Relaxed structures from a DFT study of an O vacancy in amorphous InGaZnO4

They can include metastable forms and reference structures, such as a clean host or a free molecule. Learned potentials proposed many of the starting structures, and made any amorphous part.

A periodic cell (Ga24In24O95Zn24, charge +2), relaxed in HSE06:
167
Lattice="12.855 0 0 0 12.855 0 0 0 12.855" pbc="T T T"
O 5.311 7.599 0.148
O 0.859 7.511 0.371
In 2.883 7.871 0.36
O 8.282 7.325 0.541
O 2.681 9.899 0.571
O 0.773 3.956 0.988
Zn 11.305 10.292 0.993
O 0.201 11.184 1.006
In 8.031 11.528 1.02
Zn 4.307 11.072 1.196
In 5.111 5.804 1.311
Ga 6.636 8.551 1.271
Zn 0.607 0.384 1.437
Ga 6.198 0.886 1.362
O 9.914 2.934 1.358
In 11.634 4.134 1.43
Ga 10.318 1.116 1.523
Zn 2.42 3.069 1.519
O 6.41 4.332 1.592
O 11.219 6.073 1.677
O 4.593 1.676 1.78
Zn 8.163 3.632 1.808
Zn 12.711 7.138 1.945
Zn 9.449 6.643 2.048
O 3.439 6.919 2.109
O 5.232 9.592 2.103
O 2.709 12.034 2.056
O 6.294 12.061 2.101
O 7.887 9.727 2.27
O 9.236 12.796 2.456
O 11.831 0.775 2.628
O 7.202 1.994 2.568
O 3.603 4.27 2.592
In 1.49 10.448 2.609
O 1.699 1.623 2.698
O 6.264 7.067 2.765
O 10.646 10.334 2.874
In 5.452 3.179 3.056
O 0.359 8.602 3.115
O 8.723 5.077 3.163
In 3.491 0.643 3.261
Ga 2.832 5.676 3.393
Zn 4.542 8.243 3.401
O 11.811 3.593 3.535
Ga 9.156 9.422 3.541
O 1.016 6.091 3.614
O 9.888 7.761 3.618
In 6.339 10.82 3.733
Zn 10.97 12.132 3.668
O 2.769 9.33 3.837
Zn 8.275 1.012 3.864
Ga 7.193 5.879 3.899
In 0.212 1.955 4.107
O 0.121 11.213 4.118
Zn 11.896 9.494 4.203
Ga 1.635 7.921 4.373
O 4.512 12.047 4.442
Ga 12.792 4.865 4.496
O 4.46 2.032 4.594
Zn 9.842 4.04 4.554
O 6.108 4.541 4.584
O 3.275 6.882 4.762
O 5.39 9.343 4.931
O 8.098 9.998 4.953
O 7.149 12.649 4.975
O 9.245 2.211 5.094
O 1.091 3.631 5.216
Zn 3.725 10.436 5.154
O 7.859 6.945 5.342
O 11.348 5.407 5.446
In 10.028 7.082 5.592
O 10.382 12.16 5.556
O 0.64 0.775 5.726
In 5.388 0.543 5.818
Zn 4.893 3.655 5.843
O 10.931 9.117 5.82
Ga 0.629 11.826 5.77
O 0.989 8.263 6.049
Zn 8.429 11.725 6.016
O 8.832 4.706 6.197
In 6.882 8.623 6.204
O 2.249 11.087 6.265
Zn 10.379 1.092 6.448
O 3.528 4.688 6.576
In 7.925 2.904 6.804
In 3.852 6.734 6.822
O 5.834 2.321 6.939
Ga 1.952 3.808 6.874
Ga 10.754 10.643 6.924
Ga 2.014 9.463 7.038
Ga 7.594 5.798 7.075
O 5.891 6.826 7.155
O 12.479 11.203 7.19
O 3.791 9.006 7.296
Zn 11.706 5.154 7.428
Zn 12.343 8.338 7.352
O 11.716 1.963 7.55
O 10.963 6.967 7.537
O 8.69 1.152 7.565
Zn 0.724 1.226 7.748
O 0.765 4.923 7.747
O 9.152 11.095 7.672
O 4.687 12.735 7.654
O 2.446 2.262 7.759
O 6.79 9.946 7.783
O 8.204 7.354 7.962
O 7.285 4.354 8.238
In 5.006 10.774 8.269
In 4.412 1.897 8.574
O 2.906 6.777 8.644
O 1.144 9.135 8.604
O 11.183 9.464 8.633
Zn 6.565 7.362 9.043
In 9.844 7.901 9.086
Ga 8.098 10.743 9.141
Ga 11.356 2.66 9.198
O 11.191 4.501 9.19
O 0.956 12.637 9.177
In 12.748 10.706 9.344
Ga 8.565 1.066 9.372
In 1.372 5.799 9.522
In 3.065 8.608 9.618
O 3.567 10.575 9.706
Zn 2.744 12.248 9.66
O 6.896 1.666 9.916
O 4.724 3.474 9.957
O 6.397 11.257 9.968
O 0.001 2.147 10.148
O 9.866 2.109 10.085
O 5.273 8.324 10.104
In 6.788 3.884 10.197
O 8.543 9.236 10.176
O 8.845 12.259 10.173
O 4.058 0.718 10.329
O 6.559 6.066 10.601
O 12.589 6.703 10.561
O 1.897 4.353 10.826
Ga 11.135 5.477 10.757
O 9.764 6.718 10.842
O 11.792 11.985 10.785
Ga 0.231 0.456 10.93
In 6.089 0.12 11.103
Zn 6.23 9.639 11.071
O 0.666 9.65 11.179
Ga 3.585 3.846 11.343
Ga 4.957 6.785 11.323
O 3.094 7.337 11.255
Ga 10.136 12.305 11.503
O 1.908 12.353 11.656
O 8.182 4.048 11.754
Ga 12.693 8.088 11.836
Zn 9.693 2.809 11.947
In 0.53 3.219 11.913
Zn 8.146 5.971 11.895
O 11.374 4.143 12.018
Ga 3.316 0.685 12.108
In 9.156 8.873 12.173
O 4.426 5.179 12.255
O 2.944 2.451 12.456
Ga 1.378 10.761 12.453
O 10.204 0.92 12.568
O 0.249 1.258 12.629
O 11.169 8.698 12.683
O 7.177 9.774 12.679
O 4.678 12.486 12.689
O 7.288 0.438 12.786
O 9.727 10.964 12.759

A periodic cell (Ga24In24O95Zn24, charge +2), relaxed in r2SCAN:
167
Lattice="12.855 0 0 0 12.855 0 0 0 12.855" pbc="T T T"
O 6.51 10.065 0.033
O 5.294 7.579 0.218
In 2.903 7.99 0.254
O 0.884 7.83 0.415
O 11.257 8.763 0.425
O 3.179 10.03 0.445
O 8.174 7.421 0.486
O 0.332 10.743 0.941
Zn 4.839 10.8 0.956
In 7.924 11.503 0.974
Ga 5.863 0.716 1.105
O 11.166 6.054 1.112
Zn 8.014 3.328 1.184
O 1.022 4.258 1.17
Zn 11.272 10.737 1.21
In 5.005 5.736 1.301
Ga 6.647 8.5 1.33
Ga 10.226 0.924 1.386
Zn 2.593 2.746 1.413
Zn 0.643 0.464 1.548
In 11.753 4.055 1.58
Zn 12.298 7.66 1.715
O 4.293 1.607 1.775
O 10.012 2.766 1.82
Zn 9.386 6.69 1.844
O 6.584 4.518 1.864
O 3.195 6.831 1.954
O 8.11 9.612 1.974
O 11.67 12.823 1.981
O 6.959 1.9 2.142
O 6.062 11.984 2.085
O 2.182 12.194 2.107
O 3.644 4.247 2.272
Ga 2.124 5.336 2.269
O 8.987 12.78 2.342
O 5.352 9.413 2.526
O 6.169 6.974 2.776
In 1.333 10.411 2.76
O 1.53 1.843 2.945
In 5.386 3.073 2.97
O 10.647 10.448 3.115
O 8.896 5.277 3.156
O 0.322 8.475 3.206
In 3.235 0.578 3.349
O 10.04 7.769 3.373
Zn 4.467 7.93 3.441
Ga 9.168 9.401 3.435
Zn 7.904 0.909 3.616
Ga 7.099 5.572 3.586
O 11.897 3.802 3.671
O 1.157 5.934 3.709
O 2.763 9.291 3.775
Zn 10.2 2.784 3.918
In 6.1 10.839 3.887
Zn 11.148 12.222 3.86
Ga 1.793 7.698 4.292
Zn 11.853 9.335 4.293
O 0.08 11.133 4.413
O 4.259 11.972 4.467
O 4.386 1.982 4.554
O 6.243 4.268 4.58
O 11.286 1.201 4.652
In 0.387 1.908 4.716
O 8.574 2.337 4.731
Ga 0.048 4.932 4.777
In 9.775 6.252 4.816
O 7.923 9.839 4.757
O 3.52 7.061 4.881
O 6.985 12.55 4.935
Zn 3.569 10.286 5.224
O 7.758 6.733 5.333
Zn 4.915 3.543 5.745
O 0.968 3.673 5.745
O 11.667 5.929 5.662
In 5.224 0.472 5.816
O 1.313 0.495 5.941
O 0.968 8.087 5.906
O 10.884 8.877 5.882
O 5.363 9.88 5.943
O 10.079 11.825 5.876
Zn 8.205 11.506 6.017
Ga 0.784 11.603 6.056
In 7.057 8.562 6.26
Zn 10.552 0.815 6.493
O 9.286 4.843 6.467
In 7.912 2.93 6.585
O 2.283 10.665 6.592
Zn 12.158 7.606 6.684
O 3.839 4.541 6.833
O 5.858 2.202 6.904
In 3.959 6.582 6.864
Ga 10.792 10.431 6.854
Ga 7.745 5.866 7.139
Ga 2.097 4.033 7.226
Ga 1.865 8.981 7.205
O 6.046 6.937 7.329
O 8.831 1.221 7.409
O 12.448 11.033 7.38
Zn 10.87 5.163 7.521
O 7.451 10.392 7.54
O 11.95 1.546 7.588
O 4.546 12.684 7.674
O 1.726 5.739 7.799
O 3.484 8.324 7.82
Zn 0.991 1.068 7.877
O 2.451 2.4 8.005
In 5.335 10.719 8.028
O 7.327 4.314 8.114
O 8.482 7.324 8.125
O 11.553 6.884 8.334
In 4.471 2.03 8.524
O 10.014 10.045 8.456
O 11.985 4.317 8.78
O 1.001 8.888 8.802
Ga 11.657 2.558 9.067
Ga 8.73 1.203 9.224
Zn 6.875 7.402 9.207
Ga 8.407 10.688 9.223
Zn 3.016 12.239 9.159
In 10.139 8.039 9.33
O 1.148 12.499 9.259
In 0.471 5.868 9.399
O 3.885 10.6 9.501
In 12.745 10.602 9.51
O 9.975 2.409 9.834
O 6.596 11.241 9.838
O 7.068 1.754 9.867
O 4.761 3.587 9.899
In 2.917 8.843 9.857
O 9.084 12.356 9.945
O 5.478 8.286 10.143
O 4.185 0.738 10.195
O 0.158 2.079 10.219
In 6.838 3.883 10.155
O 8.381 9.195 10.447
O 6.706 5.965 10.638
O 11.42 9.199 10.613
O 1.782 4.596 10.695
In 6.177 0.103 10.934
O 11.92 12.052 10.91
Ga 0.387 0.465 11.08
Ga 3.49 4.083 11.138
Zn 6.374 9.678 11.066
O 12.615 6.697 11.153
O 9.799 6.752 11.23
O 3.213 7.31 11.159
O 1.215 9.764 11.21
Ga 5.073 6.838 11.327
Ga 10.199 12.341 11.45
Zn 9.87 2.878 11.722
O 1.958 12.533 11.824
Ga 3.383 0.826 11.893
In 0.669 3.325 11.883
Ga 12.698 8.519 11.86
Ga 11.237 5.913 12.043
Zn 8.138 5.955 11.993
O 8.22 3.943 12.09
O 2.919 2.589 12.243
O 11.467 4.05 12.213
O 4.527 5.177 12.171
In 9.493 8.865 12.221
O 10.093 1.051 12.409
Ga 1.714 10.887 12.61
O 4.731 12.697 12.628
O 7.265 0.358 12.684
O 9.707 11.03 12.7
O 0.281 1.489 12.797

A periodic cell (Ga24In24O95Zn24, charge +2), relaxed in HSE06:
167
Lattice="12.855 0 0 0 12.855 0 0 0 12.855" pbc="T T T"
O 6.511 10.062 0.036
O 5.299 7.571 0.22
In 2.891 7.994 0.242
O 0.883 7.826 0.386
O 11.262 8.766 0.4
O 3.178 10.022 0.448
O 8.183 7.427 0.48
O 0.34 10.748 0.963
Zn 4.846 10.783 0.956
In 7.923 11.501 0.974
Ga 5.86 0.706 1.111
O 11.17 6.059 1.115
Zn 7.985 3.314 1.152
O 1.008 4.251 1.185
Zn 11.272 10.735 1.211
In 4.986 5.733 1.279
Ga 6.653 8.499 1.324
Ga 10.217 0.923 1.389
Zn 2.58 2.74 1.415
Zn 0.635 0.451 1.565
In 11.739 4.067 1.589
Zn 12.317 7.676 1.693
O 4.285 1.597 1.782
O 10.018 2.762 1.821
O 6.557 4.514 1.837
Zn 9.4 6.719 1.848
O 3.186 6.82 1.923
O 8.114 9.613 1.965
O 11.658 12.826 1.989
O 6.934 1.91 2.137
O 6.064 11.98 2.085
O 2.175 12.188 2.142
O 3.635 4.246 2.255
Ga 2.118 5.332 2.268
O 8.968 12.791 2.334
O 5.372 9.42 2.538
O 6.164 6.969 2.751
In 1.326 10.415 2.779
O 1.532 1.828 2.967
In 5.36 3.075 2.956
O 10.637 10.451 3.117
O 8.875 5.304 3.15
O 0.323 8.477 3.205
In 3.24 0.577 3.349
O 10.023 7.781 3.395
Zn 4.464 7.931 3.409
Ga 9.156 9.411 3.433
Ga 7.077 5.547 3.519
Zn 7.893 0.927 3.615
O 11.885 3.818 3.66
O 1.166 5.932 3.713
O 2.756 9.295 3.771
Zn 10.205 2.767 3.921
In 6.095 10.857 3.886
Zn 11.166 12.221 3.868
Ga 1.794 7.701 4.292
Zn 11.84 9.33 4.282
O 0.075 11.131 4.422
O 4.392 1.979 4.549
O 6.197 4.293 4.532
O 4.268 11.987 4.471
O 11.302 1.207 4.666
In 0.399 1.903 4.73
O 8.565 2.352 4.741
O 7.907 9.856 4.746
Ga 0.037 4.935 4.766
In 9.749 6.248 4.812
O 3.53 7.08 4.865
O 6.979 12.557 4.939
Zn 3.572 10.297 5.217
O 7.783 6.775 5.378
O 11.641 5.923 5.641
Zn 4.923 3.547 5.743
O 0.956 3.672 5.731
In 5.233 0.491 5.808
O 0.974 8.06 5.908
O 10.908 8.896 5.891
O 10.079 11.827 5.902
O 1.295 0.485 5.952
O 5.365 9.893 5.95
Zn 8.206 11.504 6.006
Ga 0.776 11.595 6.066
In 7.044 8.581 6.248
Zn 10.565 0.814 6.512
O 9.274 4.838 6.464
In 7.925 2.933 6.601
O 2.267 10.641 6.568
Zn 12.15 7.59 6.667
O 3.821 4.576 6.784
In 4.009 6.595 6.821
O 5.856 2.216 6.906
Ga 10.8 10.434 6.87
Ga 2.099 4.036 7.206
Ga 7.766 5.883 7.15
Ga 1.866 8.963 7.197
O 6.065 6.963 7.329
O 8.842 1.246 7.427
O 12.443 11.055 7.401
Zn 10.855 5.177 7.526
O 7.45 10.386 7.543
O 11.957 1.556 7.606
O 4.574 12.701 7.662
O 1.675 5.695 7.822
O 3.456 8.267 7.816
Zn 0.997 1.072 7.883
O 2.471 2.404 7.976
In 5.366 10.759 8.02
O 7.324 4.32 8.107
O 8.505 7.277 8.195
O 11.56 6.884 8.33
O 9.995 10.022 8.446
In 4.466 2.017 8.522
O 11.917 4.316 8.823
O 1.031 8.939 8.803
Ga 11.652 2.55 9.086
Ga 8.733 1.198 9.237
Zn 6.877 7.381 9.22
Ga 8.416 10.684 9.23
Zn 3.03 12.219 9.187
In 10.159 8.035 9.334
O 1.167 12.508 9.271
In 0.443 5.815 9.411
O 3.902 10.573 9.448
In 12.769 10.616 9.518
In 2.928 8.834 9.833
O 6.606 11.259 9.841
O 7.077 1.756 9.884
O 9.98 2.383 9.854
O 4.755 3.565 9.901
O 9.097 12.35 9.945
In 6.825 3.882 10.135
O 4.197 0.728 10.194
O 0.153 2.078 10.239
O 5.497 8.277 10.159
O 8.394 9.216 10.469
O 6.693 5.94 10.647
O 11.44 9.201 10.586
O 1.771 4.578 10.723
In 6.187 0.11 10.942
O 11.929 12.057 10.91
Ga 0.402 0.46 11.086
Ga 3.484 4.07 11.138
O 12.607 6.69 11.14
Zn 6.395 9.682 11.061
O 9.811 6.759 11.242
O 3.223 7.34 11.159
O 1.216 9.769 11.216
Ga 5.071 6.843 11.331
Ga 10.208 12.337 11.453
Zn 9.876 2.875 11.73
Ga 12.701 8.516 11.833
O 1.971 12.518 11.826
Ga 3.387 0.821 11.89
In 0.662 3.313 11.901
Zn 8.144 5.955 11.977
O 8.223 3.938 12.084
Ga 11.244 5.917 12.052
O 2.932 2.578 12.244
O 11.474 4.054 12.233
O 4.506 5.186 12.158
In 9.494 8.863 12.225
O 10.097 1.041 12.416
Ga 1.712 10.877 12.62
O 4.741 12.711 12.623
O 7.26 0.346 12.691
O 9.706 11.03 12.701
O 0.32 1.476 12.8

A periodic cell (Ga24In24O95Zn24, charge +2), relaxed in r2SCAN:
167
Lattice="12.855 0 0 0 12.855 0 0 0 12.855" pbc="T T T"
O 5.44 7.566 0.133
O 3.019 10.098 0.06
O 0.892 7.997 0.461
In 2.948 8.056 0.48
O 11.168 8.603 0.461
O 8.323 7.316 0.583
O 0.937 3.822 0.937
In 7.951 11.559 1.009
Ga 5.78 0.79 1.078
Zn 7.883 3.371 1.1
Zn 11.246 10.409 1.21
Zn 4.282 11.09 1.178
O 0.2 11.217 1.176
In 5.101 5.778 1.274
Ga 10.227 1.158 1.422
Ga 6.662 8.515 1.356
Zn 2.565 2.938 1.527
In 11.787 3.843 1.532
Zn 0.692 0.333 1.56
O 12.005 1.452 1.686
O 9.724 2.958 1.714
O 11.372 5.865 1.716
O 4.281 1.739 1.81
Zn 12.549 7.312 1.787
Zn 9.618 6.59 1.863
O 6.606 4.562 1.963
O 6.008 12.046 1.989
O 6.958 1.881 2.143
O 3.471 6.919 2.104
O 5.126 9.496 2.096
O 2.614 11.949 2.095
O 9.19 12.822 2.394
O 7.762 9.873 2.479
O 3.739 4.285 2.552
O 1.6 1.585 2.844
O 6.286 7.092 2.795
In 1.384 10.479 2.92
In 5.471 3.072 3.102
O 10.575 10.492 3.078
O 0.359 8.557 3.191
In 3.341 0.574 3.406
O 8.941 5.235 3.353
Ga 2.973 5.655 3.434
O 9.985 7.818 3.411
Zn 4.621 8.16 3.531
Zn 7.945 0.928 3.628
Ga 9.118 9.403 3.602
Zn 9.765 3.411 3.747
O 11.786 3.708 3.707
Ga 7.127 5.653 3.709
O 1.198 6.046 3.705
In 6.091 10.809 3.653
O 2.8 9.322 3.946
Zn 10.697 12.198 3.993
Zn 11.797 9.34 4.207
In 0.14 1.881 4.361
Ga 1.722 7.835 4.374
O 0.025 11.121 4.4
O 11.124 1.072 4.636
O 4.453 1.947 4.639
Ga 0.038 4.911 4.622
O 4.293 11.912 4.563
O 8.48 2.413 4.734
O 6.143 4.37 4.676
O 3.511 6.861 4.781
In 9.868 6.365 4.922
O 7.002 12.482 4.851
O 5.534 9.311 4.978
O 8.374 9.713 5.232
O 1.141 3.575 5.273
O 7.774 6.633 5.371
Zn 3.712 10.244 5.47
O 11.814 6.034 5.566
O 1.034 0.576 5.808
In 5.295 0.406 5.876
Zn 4.841 3.606 5.911
O 11.016 8.855 5.873
O 9.936 11.881 5.915
O 1.196 8.105 6.093
Zn 8.059 11.464 6.113
Ga 0.609 11.668 6.063
In 7.021 8.482 6.224
Zn 10.536 0.909 6.51
In 7.878 2.892 6.624
O 9.517 4.903 6.568
O 3.585 4.745 6.728
Zn 12.311 7.659 6.698
O 2.16 10.882 6.703
Ga 10.644 10.411 6.759
Ga 1.951 3.909 6.948
O 5.788 2.196 6.971
In 3.973 6.795 6.964
O 3.959 9.055 7.142
Ga 7.91 5.806 7.15
O 8.759 1.164 7.421
O 6.019 6.938 7.358
Ga 2.056 9.085 7.394
O 12.224 11.171 7.368
Zn 11.333 5.15 7.519
Zn 0.849 1.284 7.629
O 0.604 4.923 7.628
O 7.171 10.34 7.612
O 11.827 1.866 7.675
O 4.594 12.472 7.685
O 2.49 2.349 7.788
O 8.433 7.362 8.029
O 7.355 4.301 8.099
O 11.678 6.972 8.345
O 9.957 10.042 8.431
Zn 2.774 11.99 8.4
O 2.586 7.258 8.529
In 5.165 10.411 8.451
In 4.4 1.915 8.577
O 0.892 9.149 8.802
O 1.139 12.723 9.001
Ga 8.579 1.09 9.234
Zn 6.837 7.397 9.184
In 10.045 7.939 9.24
Ga 8.279 10.597 9.229
Ga 11.463 2.649 9.272
In 0.925 6.145 9.264
O 11.425 4.478 9.42
In 12.255 10.447 9.431
O 3.459 10.613 9.587
O 6.923 1.678 9.833
O 9.803 2.239 9.938
O 4.753 3.56 9.852
O 6.472 11.119 10.033
O 8.944 12.25 9.988
In 6.806 3.871 10.138
O 5.399 8.374 10.076
O 4.088 0.676 10.208
In 2.544 8.912 10.19
O 8.31 9.048 10.325
O 12.77 2.081 10.526
O 1.894 4.624 10.495
Ga 0.393 0.33 10.581
O 6.635 6.003 10.605
O 11.174 9.049 10.679
O 11.782 12.082 10.699
In 6.017 0.067 10.952
Ga 11.182 5.495 10.976
O 9.712 6.583 10.978
O 12.679 6.611 11.047
Ga 3.527 4.046 11.125
Zn 6.421 9.511 11.213
Ga 5 6.864 11.287
O 0.782 9.839 11.279
O 3.167 7.385 11.377
Ga 10.12 12.35 11.465
Ga 3.211 0.814 11.823
Zn 9.749 2.861 11.781
In 0.675 3.569 11.783
Ga 12.507 8.329 11.913
O 8.066 3.933 11.998
Zn 8.114 5.969 11.98
O 1.539 12.782 12.056
O 2.799 2.589 12.156
O 11.362 4.041 12.161
O 4.519 5.166 12.181
In 9.365 8.853 12.2
O 10.026 1.029 12.448
Ga 1.417 10.926 12.61
O 7.163 0.332 12.67
O 4.544 12.744 12.677
O 7.282 9.763 12.844
O 9.781 11.041 12.769

A periodic cell (Ga24In24O95Zn24, charge +2), relaxed in HSE06:
167
Lattice="12.855 0 0 0 12.855 0 0 0 12.855" pbc="T T T"
O 7.3 9.77 0.002
O 5.524 7.537 0.137
O 2.924 10.068 0.253
O 0.842 7.886 0.437
O 11.167 8.614 0.441
In 2.86 8.016 0.474
O 8.347 7.317 0.56
O 0.903 3.785 0.928
In 7.948 11.56 1.016
Ga 5.771 0.783 1.091
Zn 7.875 3.37 1.098
Zn 11.245 10.406 1.223
Zn 4.269 11.096 1.208
O 0.199 11.201 1.163
In 5.129 5.796 1.272
Ga 10.233 1.15 1.425
Ga 6.676 8.525 1.361
Zn 2.549 2.951 1.547
In 11.769 3.851 1.524
Zn 0.707 0.31 1.625
O 12.002 1.405 1.729
O 9.728 2.948 1.712
O 11.348 5.853 1.733
O 4.281 1.738 1.818
Zn 12.512 7.313 1.81
Zn 9.597 6.585 1.866
O 6.601 4.566 1.96
O 6.018 12.05 2.003
O 6.94 1.889 2.147
O 3.5 6.929 2.076
O 5.158 9.509 2.109
O 2.571 12.019 2.123
O 9.177 12.835 2.404
O 3.733 4.296 2.547
O 7.775 9.894 2.496
O 6.311 7.096 2.822
O 1.599 1.627 2.878
In 1.409 10.482 2.888
In 5.456 3.085 3.087
O 10.567 10.5 3.094
O 0.366 8.578 3.178
In 3.331 0.612 3.421
O 8.932 5.22 3.371
Ga 2.986 5.683 3.408
O 9.951 7.812 3.406
Zn 4.631 8.174 3.524
Zn 7.909 0.934 3.634
Ga 9.121 9.403 3.621
O 11.781 3.718 3.691
Ga 7.128 5.645 3.731
O 1.212 6.063 3.663
In 6.099 10.813 3.655
Zn 9.753 3.395 3.761
O 2.796 9.335 3.93
Zn 10.636 12.231 3.988
Zn 11.837 9.41 4.209
In 0.109 1.911 4.349
Ga 1.721 7.848 4.358
O 0.064 11.155 4.367
O 4.289 11.935 4.543
O 4.465 1.954 4.64
Ga 0.043 4.936 4.572
O 11.105 1.094 4.65
O 6.113 4.37 4.652
O 8.447 2.415 4.763
O 3.496 6.884 4.759
In 9.899 6.359 4.893
O 6.984 12.48 4.879
O 5.533 9.334 4.987
O 1.116 3.603 5.261
O 8.363 9.673 5.25
O 7.805 6.586 5.42
Zn 3.718 10.264 5.442
O 11.855 6.093 5.491
O 0.995 0.63 5.796
In 5.266 0.402 5.876
Zn 4.824 3.63 5.901
O 11.051 8.901 5.857
O 9.915 11.877 5.917
Ga 0.581 11.73 6.034
O 1.213 8.105 6.086
Zn 8.04 11.427 6.119
In 7.002 8.441 6.208
Zn 10.529 0.915 6.521
In 7.797 2.802 6.642
O 9.651 4.935 6.558
O 3.564 4.786 6.694
Zn 12.308 7.666 6.686
O 2.147 10.965 6.651
Ga 10.652 10.427 6.761
Ga 1.949 3.934 6.912
O 5.735 2.194 6.989
In 3.898 6.842 6.957
O 3.885 9.091 7.146
Ga 8.079 5.755 7.16
O 5.921 7.018 7.324
Ga 2.003 9.21 7.313
O 8.75 1.146 7.449
O 12.228 11.197 7.363
Zn 11.398 5.161 7.524
Zn 0.85 1.314 7.623
O 0.615 4.936 7.627
O 7.17 10.324 7.635
O 11.82 1.862 7.693
O 4.599 12.456 7.676
O 2.495 2.385 7.765
O 7.411 4.28 8.071
O 8.397 7.319 8.075
O 11.651 6.994 8.328
O 9.966 10.033 8.425
Zn 2.781 11.97 8.405
In 5.179 10.426 8.453
In 4.358 1.928 8.594
O 2.593 7.196 8.601
O 0.916 9.198 8.758
O 1.182 12.776 8.986
Zn 6.73 7.302 9.118
In 10.024 7.925 9.25
Ga 8.293 10.595 9.235
Ga 8.599 1.081 9.261
Ga 11.47 2.639 9.286
In 0.955 6.085 9.291
O 11.471 4.462 9.425
In 12.237 10.409 9.418
O 3.476 10.588 9.584
O 6.951 1.677 9.858
O 9.812 2.241 9.947
O 4.763 3.542 9.877
O 6.483 11.128 10.041
O 8.969 12.243 9.996
In 6.816 3.851 10.132
O 5.419 8.355 10.098
In 2.57 8.854 10.101
O 4.122 0.683 10.22
O 8.356 9.078 10.355
O 12.762 2.051 10.546
O 1.9 4.586 10.528
Ga 0.405 0.306 10.56
O 6.617 5.957 10.59
O 11.189 9.029 10.661
O 11.803 12.049 10.687
In 6.032 0.066 10.962
Ga 11.194 5.479 10.961
O 9.723 6.551 10.952
O 12.681 6.594 11.011
Ga 3.54 4.03 11.156
Zn 6.468 9.497 11.201
Ga 5.013 6.868 11.313
O 0.819 9.775 11.268
O 3.2 7.43 11.399
Ga 10.147 12.337 11.471
Ga 3.218 0.791 11.825
Zn 9.752 2.854 11.79
In 0.673 3.53 11.787
Zn 8.118 5.973 11.946
Ga 12.504 8.302 11.894
O 8.065 3.924 11.991
O 1.563 12.735 12.005
O 2.808 2.563 12.164
O 11.369 4.035 12.159
O 4.499 5.181 12.198
In 9.368 8.871 12.22
O 10.043 1.015 12.453
Ga 1.392 10.903 12.586
O 7.151 0.325 12.684
O 4.545 12.724 12.685
O 9.783 11.051 12.783
